Relaxed structures from a DFT study of Bi on Si's site next to a vacancy of Si in Si (Fd-3m)

They can include metastable forms and reference structures, such as a clean host or a free molecule. Learned potentials proposed many of the starting structures, and made any amorphous part.

A periodic cell (BiSi214, charge +1, net moment 2 μB), relaxed in HSE06:
215
Lattice="16.3327 0 0 0 0 16.3327 0 -16.3327 0" pbc="T T T"
Si 0.68 -15.652 0.682
Si 6.124 -15.654 0.687
Si 11.563 -15.653 0.674
Si 3.403 -12.932 0.688
Si 8.846 -12.93 0.681
Si 14.291 -12.93 0.676
Si 0.681 -10.215 0.68
Si 6.125 -10.209 0.684
Si 11.569 -10.209 0.678
Si 3.404 -7.491 0.682
Si 8.847 -7.488 0.681
Si 14.291 -7.486 0.676
Si 0.679 -4.766 0.68
Si 6.126 -4.766 0.683
Si 11.568 -4.766 0.677
Si 3.403 -2.043 0.682
Si 8.845 -2.044 0.683
Si 14.288 -2.044 0.679
Si 4.761 -14.296 2.05
Si 10.202 -14.294 2.04
Si 15.649 -14.291 2.038
Si 2.038 -11.575 2.049
Si 7.484 -11.572 2.043
Si 12.926 -11.571 2.039
Si 4.762 -8.852 2.045
Si 10.206 -8.849 2.041
Si 15.649 -8.85 2.035
Si 2.037 -6.134 2.036
Si 7.484 -6.129 2.044
Si 12.929 -6.127 2.038
Si 4.761 -3.406 2.043
Si 10.203 -3.408 2.037
Si 15.649 -3.406 2.039
Si 2.038 -0.685 2.041
Si 12.916 -0.684 2.029
Si 7.476 -0.685 2.052
Si 3.392 -15.659 3.408
Si 8.84 -15.654 3.404
Si 14.268 -15.647 3.379
Si 0.674 -12.939 3.411
Si 6.122 -12.933 3.406
Si 11.561 -12.93 3.398
Si 3.4 -10.213 3.407
Si 8.844 -10.209 3.402
Si 14.287 -10.206 3.396
Si 0.679 -7.493 3.399
Si 6.123 -7.491 3.404
Si 11.567 -7.486 3.4
Si 3.404 -4.78 3.391
Si 8.844 -4.766 3.401
Si 14.289 -4.766 3.4
Si 0.673 -2.041 3.399
Si 6.106 -2.048 3.421
Si 11.558 -2.043 3.393
Si 2.026 -3.429 4.744
Si 12.914 -3.41 4.748
Si 15.618 -0.677 4.732
Si 2.039 -14.303 4.777
Si 7.477 -14.296 4.766
Si 12.923 -14.288 4.757
Si 4.76 -11.576 4.768
Si 10.201 -11.571 4.763
Si 15.65 -11.562 4.758
Si 7.482 -8.852 4.766
Si 2.04 -8.847 4.764
Si 12.926 -8.847 4.761
Si 4.762 -6.13 4.766
Si 10.205 -6.128 4.763
Si 15.645 -6.132 4.758
Si 7.484 -3.406 4.767
Si 4.734 -0.677 4.793
Si 10.202 -0.684 4.759
Si 6.119 -15.659 6.135
Si 0.6 -15.629 6.092
Si 11.559 -15.648 6.115
Si 3.395 -12.935 6.132
Si 8.839 -12.932 6.125
Si 14.266 -12.902 6.111
Si 0.678 -10.206 6.123
Si 6.121 -10.213 6.127
Si 11.558 -10.203 6.12
Si 3.401 -7.487 6.127
Si 8.845 -7.491 6.123
Si 14.289 -7.488 6.123
Si 0.677 -4.77 6.124
Si 6.136 -4.78 6.123
Si 11.567 -4.766 6.123
Si 3.414 -2.132 6.114
Si 8.845 -2.043 6.125
Si 14.275 -2.041 6.101
Si 15.621 -3.407 7.44
Si 4.751 -14.303 7.488
Si 10.202 -14.293 7.483
Si 15.634 -14.246 7.464
Si 2.042 -11.563 7.486
Si 7.479 -11.575 7.489
Si 12.918 -11.553 7.484
Si 4.763 -8.848 7.487
Si 10.204 -8.847 7.486
Si 15.652 -8.846 7.484
Si 2.039 -6.125 7.488
Si 7.491 -6.134 7.49
Si 12.932 -6.124 7.481
Si 4.783 -3.429 7.501
Si 10.204 -3.408 7.482
Si 7.486 -0.685 7.489
Si 12.911 -0.692 7.466
Bi 1.626 -1.049 7.902
Si 8.845 -15.652 8.847
Si 14.278 -15.635 8.788
Si 0.682 -12.922 8.846
Si 11.567 -12.93 8.835
Si 3.404 -10.206 8.849
Si 8.847 -10.215 8.846
Si 14.289 -10.204 8.845
Si 0.681 -7.488 8.846
Si 6.129 -7.493 8.848
Si 11.57 -7.486 8.844
Si 3.403 -4.77 8.85
Si 8.848 -4.766 8.848
Si 14.304 -4.757 8.84
Si 11.561 -2.042 8.842
Si 3.436 -15.629 8.927
Si 6.116 -12.939 8.853
Si 6.128 -2.041 8.854
Si 7.489 -14.291 10.211
Si 12.926 -14.286 10.217
Si 2.063 -14.246 10.226
Si 4.769 -11.562 10.21
Si 10.213 -11.571 10.211
Si 15.655 -11.561 10.205
Si 2.043 -8.846 10.208
Si 7.493 -8.85 10.211
Si 12.933 -8.842 10.206
Si 4.769 -6.132 10.215
Si 10.211 -6.126 10.206
Si 15.658 -6.12 10.202
Si 2.087 -3.407 10.239
Si 7.488 -3.406 10.211
Si 12.923 -3.411 10.188
Si 4.795 -0.677 10.242
Si 10.203 -0.684 10.205
Si 15.563 -0.538 10.297
Si 14.313 -2.083 11.547
Si 11.569 -15.658 11.561
Si 0.739 -15.635 11.582
Si 6.149 -15.647 11.592
Si 3.416 -12.902 11.594
Si 8.851 -12.93 11.569
Si 14.298 -12.927 11.562
Si 0.682 -10.204 11.571
Si 6.131 -10.206 11.573
Si 11.573 -10.206 11.566
Si 3.404 -7.488 11.571
Si 8.852 -7.486 11.569
Si 14.295 -7.481 11.565
Si 0.687 -4.757 11.556
Si 6.127 -4.766 11.571
Si 11.572 -4.767 11.568
Si 3.427 -2.041 11.585
Si 8.848 -2.044 11.572
Si 4.77 -14.288 12.937
Si 10.21 -14.292 12.931
Si 15.643 -14.286 12.934
Si 2.043 -11.553 12.942
Si 7.489 -11.571 12.934
Si 12.931 -11.568 12.929
Si 4.767 -8.847 12.934
Si 10.21 -8.849 12.93
Si 15.654 -8.842 12.927
Si 2.047 -6.124 12.928
Si 7.49 -6.127 12.931
Si 12.933 -6.126 12.927
Si 4.779 -3.41 12.946
Si 10.211 -3.406 12.926
Si 15.672 -3.411 12.937
Si 2.061 -0.692 12.949
Si 7.498 -0.684 12.944
Si 12.944 -0.672 12.916
Si 8.854 -15.653 14.297
Si 14.299 -15.658 14.291
Si 3.412 -15.648 14.301
Si 0.692 -12.93 14.293
Si 6.129 -12.93 14.299
Si 11.572 -12.931 14.288
Si 3.407 -10.203 14.302
Si 8.849 -10.209 14.291
Si 14.294 -10.206 14.287
Si 0.683 -7.486 14.29
Si 6.128 -7.486 14.293
Si 11.571 -7.487 14.289
Si 3.405 -4.766 14.293
Si 8.85 -4.766 14.292
Si 14.292 -4.767 14.288
Si 11.579 -2.05 14.281
Si 0.685 -2.042 14.299
Si 6.135 -2.043 14.302
Si 12.929 -14.292 15.649
Si 15.649 -11.571 15.647
Si 12.93 -8.849 15.65
Si 15.654 -6.126 15.649
Si 12.934 -3.406 15.649
Si 10.212 -0.683 15.648
Si 2.045 -14.293 15.658
Si 7.487 -14.294 15.658
Si 4.765 -11.571 15.659
Si 10.208 -11.571 15.652
Si 2.042 -8.847 15.656
Si 7.487 -8.849 15.654
Si 4.765 -6.128 15.655
Si 10.209 -6.129 15.651
Si 2.045 -3.408 15.656
Si 7.49 -3.408 15.657
Si 4.768 -0.684 15.658
Si 15.655 -0.684 15.657

A periodic cell (BiSi214, charge -1, net moment 2 μB), relaxed in HSE06:
215
Lattice="16.3327 0 0 0 0 16.3327 0 -16.3327 0" pbc="T T T"
Si 0.678 -15.655 0.68
Si 6.124 -15.655 0.68
Si 11.566 -15.655 0.676
Si 3.399 -12.931 0.68
Si 8.846 -12.932 0.681
Si 14.291 -12.934 0.681
Si 0.677 -10.206 0.679
Si 6.123 -10.209 0.681
Si 11.568 -10.21 0.682
Si 3.4 -7.489 0.676
Si 8.845 -7.486 0.682
Si 14.29 -7.486 0.684
Si 0.678 -4.764 0.682
Si 6.121 -4.764 0.681
Si 11.569 -4.765 0.684
Si 3.399 -2.044 0.68
Si 8.849 -2.045 0.679
Si 14.291 -2.044 0.682
Si 4.762 -14.292 2.041
Si 10.208 -14.293 2.042
Si 15.65 -14.296 2.044
Si 2.038 -11.565 2.037
Si 7.485 -11.57 2.042
Si 12.93 -11.571 2.044
Si 4.762 -8.847 2.042
Si 10.208 -8.847 2.044
Si 15.651 -8.846 2.046
Si 2.038 -6.135 2.035
Si 7.483 -6.125 2.044
Si 12.933 -6.122 2.048
Si 4.759 -3.405 2.044
Si 10.209 -3.404 2.046
Si 15.653 -3.401 2.048
Si 2.038 -0.684 2.044
Si 7.49 -0.684 2.037
Si 12.92 -0.684 2.035
Si 3.401 -15.654 3.401
Si 8.848 -15.655 3.404
Si 14.277 -15.66 3.394
Si 0.68 -12.925 3.398
Si 6.123 -12.931 3.404
Si 11.568 -12.933 3.405
Si 3.399 -10.207 3.403
Si 8.846 -10.209 3.404
Si 14.291 -10.209 3.406
Si 0.677 -7.481 3.411
Si 6.122 -7.487 3.405
Si 11.57 -7.485 3.406
Si 3.395 -4.778 3.394
Si 8.846 -4.764 3.406
Si 14.294 -4.761 3.415
Si 0.68 -2.042 3.414
Si 6.129 -2.042 3.398
Si 11.574 -2.045 3.411
Si 2.043 -14.282 4.755
Si 7.486 -14.292 4.765
Si 12.928 -14.294 4.767
Si 4.762 -11.569 4.765
Si 10.208 -11.569 4.766
Si 15.65 -11.572 4.768
Si 2.04 -8.845 4.767
Si 7.486 -8.847 4.766
Si 12.933 -8.844 4.769
Si 4.761 -6.126 4.767
Si 10.211 -6.122 4.769
Si 15.661 -6.109 4.783
Si 2.042 -3.423 4.76
Si 7.483 -3.405 4.768
Si 12.946 -3.394 4.783
Si 4.772 -0.679 4.755
Si 10.209 -0.682 4.767
Si 15.631 -0.68 4.76
Si 6.126 -15.654 6.126
Si 11.573 -15.658 6.131
Si 0.631 -15.601 6.074
Si 3.401 -12.929 6.126
Si 8.848 -12.931 6.128
Si 14.277 -12.922 6.132
Si 0.678 -10.208 6.128
Si 6.124 -10.207 6.128
Si 11.566 -10.203 6.127
Si 3.397 -7.482 6.131
Si 8.851 -7.489 6.127
Si 14.293 -7.479 6.13
Si 6.133 -4.778 6.132
Si 11.576 -4.762 6.13
Si 3.454 -2.091 6.074
Si 8.847 -2.044 6.128
Si 0.664 -4.729 6.167
Si 14.326 -2.058 6.167
Si 4.772 -14.282 7.485
Si 10.209 -14.294 7.488
Si 15.631 -14.287 7.485
Si 2.038 -11.571 7.49
Si 7.49 -11.565 7.489
Si 12.92 -11.563 7.489
Si 4.76 -8.845 7.488
Si 10.208 -8.846 7.49
Si 15.652 -8.844 7.49
Si 2.039 -6.113 7.489
Si 7.492 -6.135 7.489
Si 12.934 -6.121 7.496
Si 4.767 -3.423 7.485
Si 10.21 -3.403 7.49
Si 7.484 -0.684 7.49
Si 12.942 -0.683 7.488
Si 15.705 -3.349 7.593
Bi 1.703 -1.02 7.825
Si 8.847 -15.655 8.849
Si 0.68 -12.941 8.847
Si 6.129 -12.925 8.847
Si 3.399 -10.208 8.849
Si 8.849 -10.206 8.85
Si 14.291 -10.209 8.849
Si 0.678 -7.478 8.85
Si 11.569 -7.486 8.848
Si 8.846 -4.764 8.849
Si 14.303 -4.752 8.843
Si 6.113 -2.042 8.847
Si 11.577 -2.044 8.849
Si 14.326 -15.694 8.863
Si 3.454 -15.601 8.896
Si 11.574 -12.938 8.851
Si 6.117 -7.481 8.851
Si 3.36 -4.729 8.863
Si 2.042 -14.287 10.229
Si 7.483 -14.296 10.21
Si 12.946 -14.31 10.199
Si 4.759 -11.572 10.21
Si 10.209 -11.574 10.209
Si 15.653 -11.575 10.207
Si 2.037 -8.844 10.208
Si 7.481 -8.846 10.209
Si 12.929 -8.848 10.211
Si 4.744 -6.109 10.199
Si 10.207 -6.126 10.211
Si 15.647 -6.12 10.213
Si 7.48 -3.401 10.207
Si 12.935 -3.408 10.213
Si 1.934 -3.349 10.154
Si 15.705 -0.787 10.155
Si 4.767 -0.68 10.229
Si 10.21 -0.685 10.208
Si 0.664 -15.694 11.534
Si 3.36 -2.058 11.534
Si 6.133 -15.66 11.583
Si 11.576 -15.658 11.567
Si 3.395 -12.922 11.583
Si 8.846 -12.934 11.569
Si 14.294 -12.942 11.566
Si 0.678 -10.209 11.569
Si 6.121 -10.209 11.569
Si 11.569 -10.212 11.57
Si 3.397 -7.479 11.567
Si 8.843 -7.486 11.57
Si 14.29 -7.486 11.57
Si 0.685 -4.752 11.557
Si 6.113 -4.761 11.566
Si 11.568 -4.765 11.57
Si 8.846 -2.044 11.569
Si 14.303 -2.038 11.557
Si 4.761 -14.294 12.932
Si 10.211 -14.296 12.927
Si 15.661 -14.31 12.914
Si 2.038 -11.563 12.94
Si 7.483 -11.571 12.93
Si 12.933 -11.576 12.927
Si 4.759 -8.844 12.927
Si 10.206 -8.849 12.93
Si 15.649 -8.848 12.931
Si 2.031 -6.121 12.926
Si 7.479 -6.122 12.927
Si 12.928 -6.127 12.932
Si 4.744 -3.394 12.914
Si 10.207 -3.405 12.931
Si 15.647 -3.408 12.925
Si 2.039 -0.683 12.918
Si 7.492 -0.684 12.94
Si 12.934 -0.691 12.926
Si 3.397 -15.658 14.287
Si 8.851 -15.655 14.294
Si 14.293 -15.658 14.284
Si 0.677 -12.938 14.286
Si 6.122 -12.933 14.292
Si 11.57 -12.934 14.29
Si 3.4 -10.203 14.294
Si 8.845 -10.21 14.292
Si 14.29 -10.212 14.291
Si 0.679 -7.486 14.291
Si 6.121 -7.485 14.29
Si 11.567 -7.488 14.293
Si 3.397 -4.762 14.284
Si 8.843 -4.765 14.291
Si 14.29 -4.765 14.292
Si 0.678 -2.044 14.283
Si 6.117 -2.045 14.286
Si 11.569 -2.043 14.291
Si 12.933 -14.296 15.649
Si 4.759 -6.122 15.649
Si 2.037 -3.403 15.65
Si 15.652 -0.685 15.65
Si 2.04 -14.294 15.651
Si 7.486 -14.293 15.652
Si 4.762 -11.569 15.652
Si 10.208 -11.571 15.652
Si 15.651 -11.574 15.651
Si 2.038 -8.846 15.652
Si 7.483 -8.847 15.652
Si 12.93 -8.849 15.654
Si 10.206 -6.125 15.654
Si 15.649 -6.126 15.653
Si 7.481 -3.404 15.651
Si 12.929 -3.405 15.653
Si 4.76 -0.682 15.651
Si 10.208 -0.685 15.652

A periodic cell (BiSi214, net moment 1 μB), relaxed in HSE06:
215
Lattice="16.3327 0 0 0 0 16.3327 0 -16.3327 0" pbc="T T T"
Si 0.68 -15.653 0.679
Si 6.122 -15.654 0.681
Si 11.566 -15.651 0.676
Si 3.401 -12.933 0.681
Si 8.847 -12.929 0.68
Si 14.291 -12.93 0.679
Si 0.68 -10.208 0.681
Si 6.126 -10.208 0.68
Si 11.57 -10.207 0.68
Si 3.404 -7.489 0.676
Si 8.848 -7.485 0.68
Si 14.293 -7.481 0.678
Si 0.681 -4.763 0.678
Si 6.125 -4.764 0.679
Si 11.574 -4.762 0.678
Si 3.402 -2.042 0.679
Si 8.847 -2.042 0.681
Si 14.292 -2.041 0.678
Si 4.761 -14.294 2.045
Si 10.206 -14.291 2.04
Si 15.651 -14.292 2.041
Si 2.039 -11.572 2.042
Si 7.486 -11.569 2.041
Si 12.929 -11.569 2.041
Si 4.764 -8.848 2.04
Si 10.209 -8.846 2.041
Si 15.652 -8.844 2.04
Si 2.04 -6.133 2.032
Si 7.486 -6.125 2.041
Si 12.934 -6.121 2.043
Si 4.763 -3.404 2.041
Si 10.211 -3.403 2.04
Si 15.655 -3.4 2.042
Si 2.04 -0.682 2.041
Si 7.483 -0.683 2.042
Si 12.922 -0.682 2.032
Si 3.398 -15.656 3.406
Si 8.844 -15.653 3.401
Si 14.276 -15.652 3.389
Si 0.679 -12.934 3.407
Si 6.124 -12.931 3.402
Si 11.566 -12.929 3.401
Si 3.402 -10.211 3.401
Si 8.847 -10.208 3.402
Si 14.291 -10.205 3.4
Si 0.682 -7.485 3.403
Si 6.126 -7.489 3.401
Si 11.572 -7.483 3.401
Si 3.403 -4.779 3.389
Si 8.85 -4.764 3.4
Si 14.296 -4.759 3.408
Si 0.681 -2.041 3.407
Si 6.12 -2.043 3.407
Si 11.57 -2.04 3.403
Si 2.047 -3.421 4.748
Si 15.634 -0.675 4.749
Si 2.042 -14.297 4.772
Si 7.484 -14.292 4.763
Si 12.927 -14.289 4.761
Si 4.763 -11.571 4.763
Si 10.206 -11.568 4.763
Si 15.651 -11.566 4.762
Si 2.043 -8.848 4.761
Si 7.487 -8.848 4.763
Si 12.932 -8.844 4.763
Si 4.766 -6.128 4.761
Si 10.211 -6.123 4.763
Si 15.656 -6.12 4.77
Si 7.489 -3.404 4.762
Si 12.935 -3.399 4.77
Si 4.758 -0.68 4.772
Si 10.206 -0.68 4.761
Si 6.125 -15.655 6.128
Si 0.619 -15.617 6.098
Si 11.565 -15.65 6.121
Si 3.4 -12.93 6.128
Si 8.845 -12.93 6.124
Si 14.273 -12.91 6.12
Si 0.68 -10.207 6.123
Si 6.125 -10.21 6.124
Si 11.565 -10.202 6.122
Si 3.405 -7.49 6.121
Si 8.853 -7.49 6.122
Si 14.294 -7.482 6.127
Si 0.69 -4.755 6.138
Si 6.145 -4.781 6.12
Si 11.572 -4.761 6.127
Si 3.437 -2.103 6.098
Si 8.848 -2.042 6.123
Si 14.3 -2.032 6.138
Si 4.764 -14.291 7.483
Si 10.206 -14.289 7.485
Si 15.628 -14.265 7.479
Si 2.04 -11.567 7.487
Si 7.485 -11.569 7.487
Si 12.919 -11.557 7.486
Si 4.766 -8.849 7.485
Si 10.207 -8.848 7.486
Si 15.653 -8.847 7.485
Si 2.048 -6.13 7.484
Si 7.498 -6.136 7.486
Si 12.929 -6.126 7.486
Si 4.79 -3.427 7.479
Si 10.208 -3.402 7.485
Si 15.631 -3.424 7.488
Si 7.488 -0.682 7.487
Si 12.925 -0.675 7.484
Bi 1.68 -1.042 7.872
Si 8.848 -15.651 8.847
Si 14.281 -15.64 8.838
Si 0.681 -12.93 8.846
Si 6.124 -12.931 8.849
Si 11.562 -12.923 8.845
Si 3.403 -10.207 8.847
Si 8.847 -10.208 8.847
Si 14.291 -10.206 8.847
Si 0.682 -7.486 8.846
Si 6.132 -7.492 8.845
Si 11.567 -7.487 8.848
Si 3.415 -4.774 8.838
Si 8.849 -4.764 8.847
Si 6.125 -2.042 8.846
Si 11.569 -2.04 8.846
Si 3.446 -15.609 8.91
Si 14.29 -4.765 8.855
Si 2.048 -14.268 10.228
Si 7.488 -14.291 10.209
Si 12.923 -14.282 10.207
Si 4.764 -11.567 10.209
Si 10.206 -11.565 10.21
Si 15.653 -11.567 10.207
Si 2.042 -8.847 10.208
Si 7.49 -8.849 10.21
Si 12.931 -8.845 10.208
Si 4.772 -6.132 10.207
Si 10.21 -6.124 10.208
Si 15.654 -6.127 10.207
Si 2.066 -3.429 10.199
Si 7.488 -3.402 10.207
Si 12.927 -3.401 10.207
Si 4.787 -0.674 10.228
Si 10.208 -0.68 10.208
Si 15.626 -0.656 10.199
Si 0.684 -15.659 11.553
Si 6.143 -15.651 11.586
Si 11.571 -15.652 11.567
Si 3.404 -12.912 11.586
Si 8.848 -12.929 11.57
Si 14.293 -12.93 11.566
Si 0.681 -10.206 11.57
Si 6.126 -10.207 11.57
Si 11.571 -10.207 11.569
Si 3.403 -7.484 11.567
Si 8.848 -7.484 11.569
Si 14.292 -7.485 11.569
Si 0.681 -4.754 11.552
Si 6.125 -4.762 11.566
Si 11.57 -4.763 11.569
Si 3.396 -2.038 11.553
Si 8.849 -2.042 11.57
Si 14.301 -2.041 11.552
Si 4.765 -14.29 12.932
Si 10.21 -14.291 12.93
Si 15.655 -14.293 12.924
Si 2.04 -11.558 12.941
Si 7.485 -11.569 12.932
Si 12.932 -11.568 12.929
Si 4.764 -8.845 12.93
Si 10.209 -8.846 12.93
Si 15.652 -8.845 12.93
Si 2.041 -6.12 12.923
Si 7.486 -6.123 12.929
Si 12.932 -6.123 12.929
Si 4.762 -3.4 12.924
Si 10.21 -3.402 12.93
Si 15.657 -3.398 12.92
Si 2.041 -0.681 12.922
Si 7.497 -0.682 12.941
Si 12.934 -0.682 12.923
Si 3.401 -15.654 14.287
Si 8.852 -15.651 14.297
Si 14.294 -15.654 14.285
Si 0.681 -12.93 14.291
Si 6.125 -12.93 14.294
Si 11.571 -12.929 14.29
Si 3.404 -10.203 14.297
Si 8.848 -10.207 14.29
Si 14.292 -10.207 14.291
Si 0.682 -7.484 14.289
Si 6.125 -7.484 14.29
Si 11.571 -7.484 14.291
Si 3.401 -4.761 14.285
Si 8.848 -4.763 14.291
Si 14.295 -4.76 14.283
Si 0.682 -2.04 14.286
Si 6.125 -2.042 14.291
Si 11.571 -2.04 14.289
Si 12.932 -14.292 15.649
Si 4.763 -6.123 15.649
Si 15.653 -6.121 15.648
Si 2.041 -3.401 15.649
Si 12.934 -3.402 15.648
Si 15.653 -0.681 15.649
Si 2.041 -14.293 15.65
Si 7.485 -14.292 15.655
Si 4.763 -11.569 15.655
Si 10.209 -11.569 15.651
Si 15.651 -11.569 15.652
Si 2.041 -8.846 15.652
Si 7.486 -8.846 15.651
Si 12.931 -8.845 15.652
Si 10.21 -6.124 15.652
Si 7.486 -3.404 15.652
Si 4.762 -0.681 15.65
Si 10.209 -0.681 15.652
